Relaxed crystal structures

HgAu2O4 (I41/a), relaxed in r2SCAN:
{"group": "I4_1/a", "origin": 2, "cell": {"a": 6.021, "c": 10.226}, "sites": [["Hg", "4a", 0, 0.25, 0.125], ["Au", "8d", 0, 0, 0.5], ["O", "16f", 0.1643, 0.4598, 0.3314]]}

Ni2HfO4 (I41/a), relaxed in r2SCAN:
{"group": "I4_1/a", "origin": 2, "cell": {"a": 5.388, "c": 9.248}, "sites": [["Hf", "4a", 0, 0.25, 0.125], ["Ni", "8d", 0, 0, 0.5], ["O", "16f", 0.1587, 0.4398, 0.3214]]}

LuNi2O4 (I41/a), relaxed in r2SCAN:
{"group": "I4_1/a", "origin": 2, "cell": {"a": 5.487, "c": 9.439}, "sites": [["Lu", "4a", 0, 0.25, 0.125], ["Ni", "8d", 0, 0, 0.5], ["O", "16f", 0.1475, 0.4567, 0.3241]]}

Fe2HfO4 (I41/a), relaxed in r2SCAN:
{"group": "I4_1/a", "origin": 2, "cell": {"a": 5.522, "c": 9.671}, "sites": [["Hf", "4a", 0, 0.25, 0.125], ["Fe", "8d", 0, 0, 0.5], ["O", "16f", 0.1693, 0.4292, 0.3158]]}
